Relaxed structures: amorphous SiO2/HfO2 with an oxide layer of 75% Al and 25% Be

Each slab has the added oxide between SiO2 below and HfO2 above. Learned potentials melted, quenched and relaxed it. DFT then relaxed only its middle, for up to 12 steps.

A slab (Al6Be2Hf24O107Si24), relaxed in r2SCAN:
163
Lattice="10.5 0 0 0 10.5 0 0 0 28" pbc="T T F"
O 1.267 0.123 5.133
O 0.49 7.967 5.238
O 6.557 0.323 5.328
O 2.345 2.781 5.305
O 3.813 0.568 5.445
O 9.202 10.196 5.374
O 9.549 5.747 5.626
O 5.148 8.707 5.734
Si 0.176 9.542 5.705
Si 2.338 1.19 5.763
O 1.743 5.409 5.791
O 7.135 4.186 5.951
O 4.388 4.452 6.018
Si 0.481 6.482 6.024
O 7.004 6.656 6.047
Si 5.132 10.328 5.991
Si 2.765 4.144 6.16
Si 8.097 5.47 6.327
Si 7.849 10.387 6.259
Si 6.256 7.944 6.666
Si 5.749 4.013 6.842
O 7.51 8.94 6.93
O 1.971 1.234 7.346
O 0.181 9.492 7.32
O 5.652 2.505 7.396
O 7.8 0.941 7.52
O 5.297 0.058 7.616
O 0.517 6.892 7.598
O 2.685 3.723 7.731
O 8.501 5.274 7.902
O 5.387 7.601 7.996
Si 6.307 1.23 8.168
O 5.978 4.854 8.232
Si 0.326 8.301 8.388
Si 2.272 2.344 8.476
Si 7.362 5.065 9.056
O 9.38 8.263 9.169
O 0.921 2.479 9.322
O 3.502 2.14 9.516
Si 6.012 7.612 9.496
O 1.386 8.469 9.617
O 6.322 1.384 9.78
O 7.164 6.507 9.76
O 6.847 8.985 9.797
O 7.631 3.964 10.153
Si 8.396 8.904 10.268
O 4.363 4.565 10.518
O 2.464 6.253 10.498
O 4.809 7.297 10.493
O 8.938 10.401 10.642
Si 3.687 3.129 10.801
Si 0.768 2.825 10.895
Si 1.587 7.518 10.939
O 10.135 3.878 11.09
Si 3.963 6.025 11.08
Si 6.027 1.523 11.364
O 0.192 6.845 11.436
O 2.229 3.265 11.498
O 0.434 1.425 11.669
Al 8.503 3.793 11.653
O 8.408 8.079 11.699
O 4.708 2.376 11.774
Si 9.872 0.241 11.911
O 5.639 0.077 12.022
O 7.22 2.316 12.182
Si 9.305 6.862 12.215
O 2.432 8.275 12.161
O 8.43 5.497 12.408
O 0.217 9.483 12.44
O 4.05 6.225 12.661
Be 3.802 7.692 12.892
O 3.041 0.329 13.199
O 8.916 0.652 13.175
Si 4.694 10.329 13.335
O 9.108 3.3 13.426
Al 1.711 9.466 13.366
O 4.522 8.783 13.666
Al 7.866 2.116 13.886
O 9.719 6.87 13.859
Al 2.142 1.596 14.196
O 5.419 0.775 14.476
O 1.786 3.259 14.529
Hf 8.762 4.934 14.502
O 0.878 0.398 14.557
Al 9.611 0.206 14.734
O 1.397 8.234 14.709
O 7.202 3.574 14.983
Si 10.33 7.881 15.005
O 9.281 9.075 15.209
O 8.22 1.12 15.411
Be 4.621 1.529 15.494
O 7.511 6.111 15.555
O 3.139 1.313 15.66
O 9.938 4.587 16.149
Hf 1.39 3.836 16.331
O 10.431 7.037 16.375
O 0.357 1.968 16.736
O 5.429 2.225 16.655
Hf 6.662 4.223 16.838
O 2.108 5.639 16.759
O 3.228 9.257 16.765
O 6.186 9.278 16.918
Hf 7.01 0.754 17.007
O 5.378 5.884 16.955
Hf 6.931 7.315 17.032
Hf 1.965 7.615 17.021
O 0.758 9.426 17.041
Hf 1.931 0.56 17.146
O 7.799 2.659 17.707
O 2.652 2.887 17.701
O 7.88 5.382 17.96
Hf 9.795 5.857 18.008
O 8.618 0.283 18.061
O 8.576 7.786 18.073
Hf 9.685 2.213 18.322
Hf 4.54 9.239 18.275
Hf 4.337 2.285 18.436
O 3.444 7.369 18.429
Hf 9.864 9.248 18.409
O 3.325 0.469 18.584
Al 4.669 6.032 18.599
O 0.134 4.058 18.669
O 5.345 4.133 18.733
O 5.808 0.617 18.775
O 0.62 7.468 18.78
O 0.529 0.621 18.892
O 5.857 7.487 18.854
O 4.574 2.313 20.47
O 9.828 2.307 20.464
O 4.572 5.807 20.455
O 9.82 5.811 20.468
O 4.575 9.303 20.463
O 9.821 9.302 20.47
O 1.852 2.305 20.663
O 7.101 2.309 20.658
O 1.846 5.807 20.657
O 7.099 5.81 20.667
O 1.849 9.305 20.658
O 7.1 9.31 20.671
Hf 0.737 0.555 20.949
Hf 0.736 4.056 20.947
Hf 5.985 4.06 20.948
Hf 5.987 7.559 20.948
Hf 5.988 0.559 20.954
Hf 0.731 7.556 20.952
Hf 8.572 2.309 22.047
Hf 3.322 5.806 22.04
Hf 3.32 9.304 22.045
Hf 3.32 2.307 22.052
Hf 8.57 5.808 22.055
Hf 8.572 9.308 22.057
O 4.614 0.556 22.421
O 9.865 0.558 22.42
O 4.614 4.063 22.42
O 9.865 4.06 22.42
O 4.613 7.553 22.416
O 9.864 7.559 22.43
O 2.174 0.554 22.476
O 7.425 0.565 22.482
O 2.174 4.058 22.474
O 7.423 4.057 22.477
O 2.173 7.556 22.472
O 7.422 7.559 22.482

A slab (Al6Be2Hf24O107Si24), relaxed in r2SCAN:
163
Lattice="10.5 0 0 0 10.5 0 0 0 28" pbc="T T F"
O 7.506 3.908 5.002
O 5.923 6.235 5.192
O 10.264 2.8 5.28
Si 8.931 3.667 5.789
O 4.933 3.802 5.836
Si 6.281 4.722 5.764
O 3.517 6.931 5.821
O 5.306 8.948 5.834
O 1.143 0.468 5.91
O 2.437 2.69 5.916
O 4.754 1.205 6.128
O 9.44 5.187 6.098
Si 5.055 7.336 6.058
Si 0.943 2.064 6.195
O 1.452 8.335 6.316
Si 3.985 2.627 6.465
O 1.377 5.684 6.641
Si 2.263 7.018 6.824
Si 4.836 10.209 6.793
Si 1.723 9.815 6.895
O 8.547 2.899 7.171
O 3.308 9.922 7.22
O 6.855 5.044 7.253
Si 10.419 5.594 7.32
O 5.298 7.05 7.645
O 0.447 2.175 7.765
O 3.798 2.827 8.069
O 10.167 6.987 8.096
O 5.816 10.239 8.098
Si 6.586 6.3 8.237
O 7.691 7.498 8.302
O 1.031 9.946 8.317
Si 9.658 3 8.35
O 2.628 7.058 8.405
O 10.247 4.505 8.502
Si 9.092 7.686 9.04
O 9.52 9.178 9.465
Si 5.722 0.144 9.643
Si 3.729 2.607 9.65
O 9.13 2.59 9.799
O 6.442 5.753 9.751
Si 0.6 9.5 9.765
O 4.84 1.471 9.939
Si 2.238 6.856 10.012
O 7.195 0.57 10.192
O 4.05 4.058 10.238
O 2.326 2.139 10.322
O 1.452 8.259 10.367
O 9.048 7.017 10.518
O 1.371 5.661 10.639
O 5.246 9.424 10.573
O 3.651 6.624 10.839
O 0.721 0.15 10.864
Si 8.982 3.154 11.334
Si 6.726 5.447 11.32
O 7.725 4.199 11.435
Si 3.921 5.122 11.439
Si 1.926 1.073 11.486
Si 7.523 0.517 11.755
Si 8.425 7.736 11.805
O 3.229 0.265 11.922
O 10.261 3.904 11.863
O 8.154 9.447 12.01
O 8.504 1.741 12.135
O 5.379 5.098 12.134
O 7.138 6.846 12.104
Al 4.707 9.956 12.118
Al 1.081 5.006 12.325
O 2.916 4.556 12.604
O 6.202 0.395 12.764
O 1.22 1.612 12.832
O 9.439 7.795 13.04
O 1.273 6.59 13.351
Be 8.719 9.246 13.53
O 4.603 9.033 13.627
Al 0.571 8.145 13.732
O 1.877 9.497 13.938
Al 0.82 0.515 14.08
O 0.846 4.292 14.147
Be 3.275 4.27 14.171
O 9.995 9.873 14.168
Si 3.339 9.239 14.659
O 7.752 9.102 14.764
O 2.926 2.908 14.877
Hf 6.149 10.301 14.97
Si 1.354 3.098 15.17
O 3.322 5.476 15.154
O 3.923 0.099 15.381
O 7.255 1.306 15.382
Hf 1.322 5.954 15.424
O 0.202 7.734 15.422
O 0.681 1.616 15.459
O 3.127 7.984 15.61
Al 9.365 8.928 15.768
O 1.058 4.088 16.462
Hf 4.03 6.616 16.836
O 5.761 7.864 16.819
O 8.715 5.164 16.938
O 5.842 0.027 17.038
O 8.688 7.93 17.019
O 9.444 10.292 16.956
O 5.635 5.306 17.066
O 1.833 10.22 17.137
Hf 3.498 1.06 17.248
Hf 7.775 1.201 17.321
O 2.109 6.103 17.349
Hf 7.31 6.559 17.445
Al 0.437 0.994 17.485
O 9.57 2.224 17.655
O 4.373 2.767 17.664
O 1.86 2.154 17.866
O 7.173 2.85 18.236
Hf 2.015 4.211 18.314
Hf 8.981 4.008 18.44
O 3.779 8.05 18.408
Hf 5.6 9.113 18.513
Hf 5.532 4.012 18.605
O 0.342 7.996 18.707
Hf 1.973 9.003 18.755
Hf 9.129 8.971 18.754
O 3.867 0.048 18.951
O 7.471 0.015 18.974
O 3.79 5.069 18.999
O 7.236 7.996 18.97
O 0.271 0.045 19.083
O 0.287 4.74 19.052
O 7.309 5.261 19.064
O 2.058 6.997 20.64
O 5.556 7.001 20.639
O 9.062 6.998 20.643
O 2.059 1.75 20.655
O 9.061 1.749 20.657
O 5.56 1.754 20.655
O 2.059 4.468 20.84
O 5.561 4.472 20.842
O 9.063 4.468 20.838
O 2.059 9.723 20.847
O 9.059 9.722 20.846
O 5.561 9.726 20.85
Hf 0.31 0.337 21.138
Hf 3.81 0.336 21.138
Hf 7.311 0.338 21.14
Hf 0.312 5.585 21.121
Hf 3.809 5.584 21.121
Hf 7.313 5.584 21.119
Hf 2.06 3 22.238
Hf 5.561 3.002 22.237
Hf 9.062 3.002 22.237
Hf 2.058 8.243 22.229
Hf 5.559 8.244 22.229
Hf 9.059 8.246 22.23
O 0.313 1.703 22.614
O 3.811 1.702 22.613
O 7.311 1.705 22.614
O 0.313 6.948 22.598
O 3.808 6.947 22.597
O 7.308 6.95 22.593
O 0.31 4.147 22.656
O 3.809 4.145 22.654
O 7.313 4.147 22.652
O 0.308 9.39 22.66
O 3.808 9.388 22.658
O 7.31 9.39 22.662

A slab (Al6Be2Hf24O107Si24), relaxed in r2SCAN:
163
Lattice="10.5 0 0 0 10.5 0 0 0 28" pbc="T T F"
O 0.204 5.249 5.087
O 2.096 7.242 5.221
O 9.776 2.42 5.342
O 10 7.893 5.443
O 7.37 8.236 5.426
O 7.091 1.838 5.488
O 4.869 7.239 5.556
O 8.949 10.359 5.551
Si 0.604 6.722 5.708
Si 10.411 3.842 5.924
Si 8.625 1.405 5.974
Si 8.78 8.806 6.024
O 4.255 3.054 6.092
Si 3.409 7.758 6.065
O 3.461 9.398 6.09
Si 6.324 7.329 6.278
Si 5.748 2.313 6.375
O 1.421 3.504 6.507
O 7.015 5.874 6.467
O 9.135 4.276 6.837
O 5.224 0.851 6.896
Si 2.862 2.906 7.014
Si 3.783 0.12 7.121
O 2.651 1.291 7.083
O 6.499 3.457 7.247
Si 7.624 4.631 7.291
O 0.657 6.54 7.325
O 3.221 7.095 7.543
O 8.755 1.414 7.617
O 6.136 8.044 7.742
O 8.639 8.682 7.673
Si 1.826 6.92 8.367
O 3.176 3.6 8.472
Si 7.291 8.768 8.632
O 3.758 9.966 8.582
O 7.843 4.937 8.855
O 7.026 10.352 8.88
Si 8.125 1.027 9.054
O 1.781 8.298 9.235
O 1.987 5.712 9.438
O 7.576 2.413 9.747
Si 2.853 4.392 9.818
Si 3.093 9.126 9.827
O 9.262 0.454 10.047
Si 8.263 3.864 9.972
O 9.869 3.685 10.075
O 7.299 8.09 10.063
O 4.273 8.221 10.444
O 4.286 4.628 10.494
O 1.898 3.472 10.785
Al 5.888 8.297 11.07
O 2.452 10.024 11.065
Si 0.392 3.297 11.27
O 7.859 4.51 11.423
Si 9.584 0.527 11.625
O 6.023 6.615 11.825
O 0.019 1.844 11.868
Al 4.627 5.353 11.98
O 10.473 9.764 12.046
O 6.098 9.617 12.146
Si 7.083 5.524 12.395
Si 1.557 9.605 12.367
O 8.269 0.664 12.558
O 0.106 4.259 12.585
O 3.138 5.777 12.606
O 1.737 8.014 12.612
O 5.892 4.611 13.099
Si 6.974 10.382 13.24
O 8.255 5.921 13.476
Si 2.405 6.862 13.473
Al 9.23 4.408 13.686
O 1.865 10.36 13.762
Be 1.184 4.346 13.909
O 6.139 0.994 14.086
O 2.359 3.392 14.087
O 1.213 6.011 14.226
O 7.641 9.202 14.188
O 3.494 7.424 14.522
O 8.074 3.394 14.576
O 10.404 4.129 15.032
Hf 6.404 4.496 15.22
O 6.204 6.438 15.199
Hf 7.748 7.658 15.322
O 5.026 9.474 15.305
Al 1.993 0.176 15.442
Si 3.177 3.019 15.39
Al 5.181 0.692 15.492
O 3.409 1.342 15.524
O 4.719 3.532 15.501
Si 3.959 8.391 15.69
Hf 9.393 2.257 15.856
Hf 0.213 6.064 16.012
O 9.803 7.944 16.033
O 0.557 1.024 16.231
O 7.902 1.077 16.165
O 8.564 5.762 16.23
O 2.586 9.155 16.284
O 2.361 3.548 16.685
O 1.935 6.421 16.857
O 4.487 7.61 17.041
O 7.444 8.362 17.201
O 5.48 0.875 17.299
O 6.738 4.312 17.259
O 10.475 4.846 17.704
Al 9.353 8.616 17.674
O 9.27 2.44 17.815
Hf 7.507 1.002 18.103
Hf 8.504 5.241 18.096
Hf 2.558 7.836 18.125
Hf 1.984 4.496 18.339
O 9.23 10.31 18.3
O 2.308 0.486 18.382
Hf 0.449 1.092 18.413
O 0.719 8.688 18.416
O 3.794 5.517 18.578
Hf 5.852 8.083 18.554
Hf 5.306 4.243 18.744
O 9.286 7.061 18.652
Hf 4.2 0.776 18.893
O 3.987 2.783 18.892
O 4.058 9.134 18.938
O 6.672 6.164 19.124
O 6.783 2.594 19.222
O 1.247 2.769 19.209
O 6.652 9.842 19.198
O 1.435 6.416 19.291
Be 0.17 7.44 19.306
O 0.158 0.934 20.829
O 5.406 0.933 20.83
O 0.157 4.433 20.826
O 5.406 4.434 20.832
O 0.156 7.939 20.828
O 5.407 7.932 20.828
O 2.686 0.938 21.023
O 7.936 0.931 21.029
O 2.685 4.436 21.025
O 7.933 4.43 21.025
O 2.684 7.939 21.02
O 7.935 7.934 21.027
Hf 1.571 2.687 21.311
Hf 6.82 2.68 21.315
Hf 1.571 6.188 21.309
Hf 6.821 6.182 21.313
Hf 1.568 9.688 21.309
Hf 6.82 9.683 21.314
Hf 4.154 0.934 22.415
Hf 9.408 0.932 22.417
Hf 4.157 4.435 22.416
Hf 9.408 4.432 22.412
Hf 4.154 7.936 22.412
Hf 9.407 7.935 22.414
O 0.202 2.686 22.785
O 3.009 2.687 22.84
O 5.451 2.683 22.788
O 8.261 2.683 22.842
O 0.203 6.187 22.782
O 3.011 6.188 22.835
O 5.453 6.187 22.788
O 8.263 6.182 22.837
O 0.199 9.688 22.784
O 3.004 9.687 22.839
O 5.445 9.683 22.782
O 8.256 9.684 22.847

A slab (Al6Be2Hf24O107Si24), relaxed in r2SCAN:
163
Lattice="10.5 0 0 0 10.5 0 0 0 28" pbc="T T F"
O 5.003 0.852 5.143
O 7.592 0.254 5.152
O 8.409 8.034 5.158
O 2.281 0.068 5.429
O 10.147 10.115 5.378
O 7.334 5.437 5.53
O 4.732 4.597 5.592
O 6.743 2.852 5.698
Si 8.635 9.6 5.68
Si 6.46 1.243 5.813
Si 3.574 0.929 5.941
O 3.147 2.494 5.896
O 2.041 4.934 5.866
O 9.927 5.965 5.963
Si 8.407 6.592 5.988
Si 6.264 4.363 6.148
Si 3.355 4.049 6.281
Si 0.918 10.482 6.327
Si 0.693 5.272 6.734
O 0.814 1.424 7.049
O 8.428 9.501 7.289
O 3.861 0.274 7.417
O 6.341 0.931 7.405
O 0.218 3.897 7.399
O 7.872 6.981 7.48
O 0.94 9.397 7.531
O 5.873 8.886 7.596
O 6.105 4.55 7.779
O 3.555 4.084 7.906
O 1.153 6.205 7.961
Si 7.405 8.448 7.985
Si 0.314 2.493 8.14
Si 5.293 10.36 8.057
O 9.287 2.164 8.533
Si 4.897 4.13 8.82
Si 0.374 9.508 9.08
O 1.493 2.467 9.252
Si 1.006 6.584 9.519
O 9.487 10.291 9.489
O 0.265 8.015 9.611
O 7.285 8.531 9.58
O 5.434 2.824 9.655
O 5.207 10.263 9.739
O 1.539 10.319 9.85
O 4.703 5.287 9.907
Si 9.162 1.332 9.969
O 2.465 6.657 10.195
Si 1.478 1.328 10.422
O 0.056 5.599 10.377
O 4.764 7.812 10.388
Si 5.983 8.834 10.495
O 7.738 1.742 10.614
Be 4.409 0.866 10.745
Si 3.959 6.447 10.724
O 10.446 1.631 10.969
Si 6.344 2.536 11.049
O 2.975 1.355 11.104
O 5.376 1.429 11.747
O 8.683 7.02 11.682
Si 9.935 6.04 11.828
O 6.563 3.849 11.938
O 6.546 8.933 11.963
O 4.047 6.149 12.324
O 3.31 3.651 12.353
O 9.47 4.614 12.521
Al 3.127 2.011 12.845
O 0.552 6.67 12.781
Al 7.582 7.752 12.766
O 1.627 1.275 13.248
O 9.622 0.307 13.308
Si 3.649 4.876 13.303
O 4.292 9.901 13.379
Al 6.616 4.72 13.454
O 7.066 6.391 13.799
O 6.793 1.082 13.881
Si 5.22 0.586 14.04
Si 9.52 4.082 14.022
Si 0.273 1.145 14.071
O 4.222 1.838 14.217
O 7.872 8.736 14.22
Al 8.176 10.459 14.162
O 10.23 2.697 14.301
O 5.004 4.584 14.281
O 2.45 5.142 14.31
Al 1.226 6.356 14.324
O 7.888 3.783 14.38
O 1.977 7.793 14.945
Hf 3.6 8.874 15.024
O 10.202 5.198 15.058
O 5.093 7.733 15.328
Al 7.537 2.333 15.424
O 0.521 0.524 15.555
O 5.323 10.412 15.571
O 8.421 0.858 15.673
Hf 6.983 7.532 15.721
O 6.071 2.505 16.44
Hf 4.797 4.414 16.484
O 6.364 5.653 16.453
O 8.522 3.09 16.841
O 8.113 9.206 16.829
O 3.141 9.893 16.77
O 3.447 5.724 16.896
O 3.495 2.703 16.976
O 8.538 6.553 16.977
Hf 9.777 0.204 17.085
Hf 4.529 0.984 17.06
Hf 9.721 4.808 17.138
O 0.9 3.966 17.698
O 0.174 8.973 17.73
O 0.292 6.414 17.946
Be 9.718 7.616 17.914
O 6.131 7.818 18.015
O 0.828 0.967 18.238
O 6.025 0.752 18.367
Hf 7.218 2.629 18.366
O 5.922 4.229 18.425
Hf 2.206 5.991 18.387
Hf 7.047 6.035 18.422
Hf 1.98 9.65 18.415
Hf 2.093 2.592 18.454
Hf 7.147 9.462 18.502
O 8.538 0.811 18.779
O 3.315 0.819 18.898
O 8.524 4.477 18.895
O 2.879 7.853 18.883
O 8.565 7.862 19.042
O 3.114 4.301 19.066
O 2.047 2.591 20.574
O 7.295 2.595 20.585
O 2.044 6.095 20.578
O 7.291 6.097 20.591
O 2.042 9.586 20.574
O 7.29 9.59 20.587
O 4.576 2.59 20.775
O 9.823 2.592 20.779
O 4.574 6.091 20.772
O 9.82 6.092 20.779
O 4.571 9.588 20.78
O 9.819 9.588 20.783
Hf 3.462 0.839 21.057
Hf 8.71 0.84 21.069
Hf 3.46 4.34 21.057
Hf 8.708 4.341 21.072
Hf 3.457 7.838 21.06
Hf 8.704 7.84 21.073
Hf 0.8 2.588 22.162
Hf 6.045 2.589 22.169
Hf 0.795 6.089 22.165
Hf 6.04 6.089 22.172
Hf 0.799 9.586 22.164
Hf 6.044 9.588 22.172
O 2.093 0.837 22.528
O 7.34 0.842 22.54
O 2.094 4.336 22.531
O 7.34 4.337 22.546
O 2.093 7.842 22.538
O 4.898 0.841 22.591
O 10.153 0.84 22.591
O 4.897 4.342 22.589
O 10.152 4.342 22.593
O 4.897 7.836 22.591
O 7.34 7.844 22.552
O 10.151 7.837 22.596

A slab (Al6Be2Hf24O107Si24), relaxed in r2SCAN:
163
Lattice="10.5 0 0 0 10.5 0 0 0 28" pbc="T T F"
O 1.678 7.81 5.029
O 2.26 10.498 5.261
O 1.025 2.388 5.471
O 1.518 5.007 5.526
O 9.948 6.637 5.494
O 4.038 8.484 5.681
O 7.526 5.428 5.8
Si 1.042 6.544 5.81
Si 2.509 8.99 5.787
Si 2.102 1.363 6.136
O 3.497 2.172 6.126
O 5.747 3.474 6.201
Si 0.705 3.779 6.246
O 9.637 4.157 6.219
O 5.216 6.1 6.161
O 5.687 0.768 6.286
Si 9.001 5.64 6.348
Si 6.244 4.941 6.647
Si 4.978 2.168 6.741
Si 4.938 7.596 6.689
O 6.199 8.6 6.961
O 2.074 9.091 7.339
O 1.365 6.654 7.409
Si 6.011 10.142 7.428
O 1.629 1.094 7.685
O 0.963 3.523 7.848
O 8.922 6.267 7.84
O 7.383 0.137 8.095
O 9.574 1.588 8.145
O 4.189 7.248 8.057
O 6.573 4.87 8.254
Si 1.471 7.997 8.334
O 4.911 2.234 8.384
Si 0.591 2.062 8.488
O 4.709 10.22 8.453
O 10.448 8.305 8.761
Si 8.236 1.189 8.963
O 7.439 2.567 9.11
Si 4.194 1.049 9.178
Si 9.434 7.072 9.166
Si 3.703 6.942 9.522
Si 6.972 4.021 9.65
O 2.374 7.868 9.657
O 3.277 5.431 9.933
O 0.904 2.052 10.037
O 8.178 7.681 10.046
O 10.285 6.043 10.141
O 8.597 0.449 10.317
O 8.204 4.729 10.448
O 4.923 7.379 10.447
O 3.383 1.201 10.455
O 5.912 3.754 10.829
Be 2.069 1.928 11.002
Si 9.41 5.359 11.345
Si 2.921 5.21 11.515
Si 7.903 7.776 11.675
O 2.392 3.692 11.754
Si 8.235 0.403 11.883
O 1.905 6.332 12.076
Si 4.947 7.139 12.053
O 1.133 9.185 12.124
O 7.974 9.313 12.169
O 7.197 1.547 12.252
O 8.939 6.653 12.266
O 6.518 7.241 12.343
Al 6.274 3.045 12.414
O 4.307 5.617 12.392
O 1.599 1.308 12.491
O 9.854 4.282 12.512
O 9.643 0.702 12.653
Al 2.191 7.944 12.742
O 3.936 8.188 12.689
Si 0.625 0.019 12.801
O 4.801 2.593 13.212
Hf 1.402 3.134 13.482
O 7.126 4.232 13.648
Be 8.719 4.471 13.708
O 0.378 10.165 14.406
O 1.742 4.882 14.486
O 2.17 7.768 14.54
O 5.983 9.906 14.54
O 0.079 2.479 14.75
Si 4.416 2.672 14.756
O 5.31 6.644 14.806
O 2.791 2.378 14.916
Al 6.213 5.058 15.004
O 9.236 5.072 15.005
Hf 3.311 6.146 14.973
Al 9.733 0.99 15.082
O 8.032 1.009 15.222
O 4.637 4.254 15.195
O 7.987 7.811 15.53
Si 6.52 0.558 15.551
Al 0.401 5.294 15.568
O 5.434 1.776 15.66
Hf 6.171 8.291 15.678
O 0.072 6.991 15.812
Hf 0.799 8.855 15.986
Al 8.741 6.377 16.165
O 7.051 5.459 16.541
O 0.155 0.657 16.601
Hf 1.48 2.396 16.83
O 2.926 6.036 16.824
O 0.547 4.125 16.868
O 2.449 9.328 16.858
O 6.52 10.131 16.928
O 3.078 3.211 17.625
O 5.675 7.699 17.59
O 9.944 8.963 17.616
O 9.447 5.996 17.788
O 8.808 2.3 18.098
Hf 9.832 0.643 18.51
Hf 2.847 4.91 18.498
Hf 6.58 5.939 18.525
O 0.707 2.232 18.645
Hf 9.775 3.923 18.688
Hf 2.625 9.074 18.82
Hf 6.448 9.229 18.787
O 1.429 7.489 18.919
Hf 9.913 7.556 19.002
O 7.724 7.552 19.071
O 4.715 5.347 19.164
O 4.551 9.821 19.227
O 7.987 4.782 19.341
O 1.03 4.903 19.344
O 1.138 10.257 19.3
O 8.119 10.287 19.294
O 2.837 3.624 20.929
O 6.34 3.624 20.93
O 9.84 3.626 20.932
O 2.839 8.874 20.918
O 6.336 8.877 20.919
O 9.839 8.88 20.917
O 2.838 0.9 21.113
O 6.338 0.901 21.116
O 9.838 0.905 21.114
O 2.839 6.148 21.124
O 6.34 6.149 21.122
O 9.839 6.151 21.112
Hf 1.088 5.034 21.413
Hf 4.589 5.034 21.414
Hf 8.089 5.033 21.414
Hf 1.088 10.286 21.4
Hf 4.587 10.284 21.398
Hf 8.089 10.287 21.399
Hf 2.839 2.366 22.508
Hf 6.339 2.366 22.51
Hf 9.839 2.367 22.512
Hf 2.839 7.623 22.505
Hf 6.34 7.623 22.505
Hf 9.839 7.621 22.499
O 1.088 1.217 22.931
O 4.587 1.218 22.929
O 8.088 1.218 22.933
O 1.09 3.66 22.885
O 4.587 3.66 22.883
O 8.088 3.659 22.887
O 1.084 6.472 22.934
O 4.589 6.473 22.937
O 8.092 6.474 22.934
O 1.087 8.912 22.871
O 4.587 8.913 22.872
O 8.085 8.912 22.868

A slab (Al6Be2Hf24O107Si24), relaxed in r2SCAN:
163
Lattice="10.5 0 0 0 10.5 0 0 0 28" pbc="T T F"
O 0.426 2.668 5.038
O 5.72 2.302 5.103
O 3.056 2.138 5.16
O 8.345 2.953 5.191
O 6.562 4.777 5.669
Si 6.883 3.196 5.798
Si 9.728 3.36 5.899
Si 4.426 1.811 5.951
Si 1.737 2.535 5.994
O 10.031 4.957 6.024
O 4.343 6.039 5.993
O 3.531 8.483 6.071
O 1.696 6.511 6.172
O 4.562 0.267 6.328
Si 3.181 6.99 6.573
Si 5.746 5.693 6.718
O 1.871 3.975 6.763
Si 0.891 5.282 6.864
O 1.403 1.349 7.07
O 6.633 6.939 7.206
Si 4.098 9.515 7.194
O 4.299 2.592 7.374
O 6.863 2.815 7.393
O 9.836 2.84 7.453
O 9.449 0.381 7.928
Si 0.095 1.511 8.026
O 5.412 4.876 8.079
O 5.341 8.984 8.083
Si 5.512 3.273 8.193
O 3.284 7.019 8.208
O 7.892 8.933 8.255
O 2.936 9.624 8.346
O 0.522 5.616 8.402
Si 6.588 8.017 8.41
Si 9.15 9.592 8.833
O 10.092 8.252 8.945
Si 2.951 8.215 9.244
Si 0.311 6.883 9.501
O 0.621 1.368 9.588
O 5.754 2.971 9.786
O 1.681 7.57 9.989
O 6.526 7.71 9.988
O 8.564 10.372 10.137
O 3.986 8.423 10.445
O 2.625 0.015 10.748
Si 1.1 0.526 10.903
O 10.126 6.303 10.869
O 0.14 9.742 11.312
Si 6.295 3.087 11.368
Si 6.361 8.407 11.445
O 7.917 3.047 11.58
Si 3.598 9.521 11.615
Si 9.016 9.898 11.582
O 5.313 9.732 11.897
O 5.881 4.59 11.968
O 7.856 8.811 11.986
O 1.116 1.52 12.193
O 5.633 1.924 12.229
O 5.746 7.258 12.321
Si 10.124 5.91 12.463
O 2.703 8.674 12.631
O 8.949 0.526 12.692
O 10.295 4.31 12.743
O 3.669 5.785 12.771
Si 5.241 5.802 12.802
Al 8.864 3.307 13.005
O 3.52 0.674 13.076
O 2.823 3.342 13.109
O 1.129 6.44 13.123
Si 2.359 1.801 13.18
O 8.814 6.407 13.232
Al 5.35 0.551 13.317
Al 2.316 5.019 13.481
Si 1.877 7.907 13.776
O 6.999 0.996 14.22
O 7.747 4.018 14.208
Si 8.582 0.574 14.256
O 0.673 8.76 14.324
Al 7.671 5.798 14.437
O 5.855 6.064 14.368
O 9.376 2.056 14.525
O 5.119 9.672 14.613
O 1.828 1.903 14.785
O 2.994 7.413 14.824
O 4.808 2.805 15.009
O 2.204 4.707 15.202
O 9.041 9.937 15.216
Al 3.138 3.186 15.297
Hf 6.655 2.689 15.413
Hf 4.85 7.954 15.398
Be 10.298 9.1 15.521
Al 0.272 2.169 15.663
O 8.064 6.179 16.045
O 6.712 1.216 16.824
O 10.478 3.485 16.825
O 6.327 8.47 16.823
O 0.432 0.993 16.902
O 0.413 8.82 16.945
O 3.039 3.244 17.029
O 7.295 3.699 17.035
O 3.719 8.731 17.027
O 0.207 6.062 17.146
O 3.622 0.745 17.16
Hf 8.977 5.014 17.332
Hf 1.954 5.029 17.404
O 3.885 5.815 17.403
Hf 5.367 10.312 17.44
Hf 1.889 10.22 17.519
Be 5.033 5.208 18.312
Hf 7.18 2.351 18.634
Hf 0.062 7.643 18.561
Hf 7.188 7.81 18.629
O 8.82 1.3 18.736
Hf 0.027 2.267 18.666
Hf 3.591 2.276 18.69
O 8.724 6.476 18.677
Hf 3.724 7.51 18.688
O 1.926 6.579 18.801
O 5.398 1.249 18.945
O 5.608 6.503 18.901
O 1.826 1.189 18.973
O 5.187 3.836 18.985
O 1.761 3.826 19.07
O 8.93 3.804 19.073
O 8.853 8.927 19.063
O 1.894 9.027 19.093
O 5.387 9.094 19.106
O 0.103 2.653 20.748
O 3.606 2.653 20.745
O 7.113 2.651 20.748
O 0.103 7.904 20.738
O 3.604 7.905 20.738
O 7.108 7.9 20.74
O 0.101 5.178 20.94
O 3.603 5.178 20.941
O 7.106 5.177 20.941
O 0.103 10.431 20.932
O 3.607 10.431 20.934
O 7.106 10.428 20.929
Hf 1.851 4.064 21.231
Hf 5.354 4.066 21.232
Hf 8.853 4.06 21.235
Hf 1.853 9.317 21.218
Hf 5.355 9.314 21.222
Hf 8.854 9.311 21.218
Hf 0.103 1.396 22.328
Hf 3.606 1.4 22.327
Hf 7.107 1.393 22.327
Hf 0.102 6.652 22.324
Hf 3.601 6.653 22.325
Hf 7.104 6.65 22.327
O 1.854 0.25 22.747
O 8.852 0.244 22.748
O 1.855 2.691 22.702
O 5.353 2.691 22.702
O 8.855 2.688 22.71
O 1.85 7.944 22.69
O 5.35 7.946 22.696
O 8.854 7.943 22.696
O 5.358 0.249 22.75
O 1.851 5.503 22.755
O 5.353 5.505 22.754
O 8.851 5.501 22.757
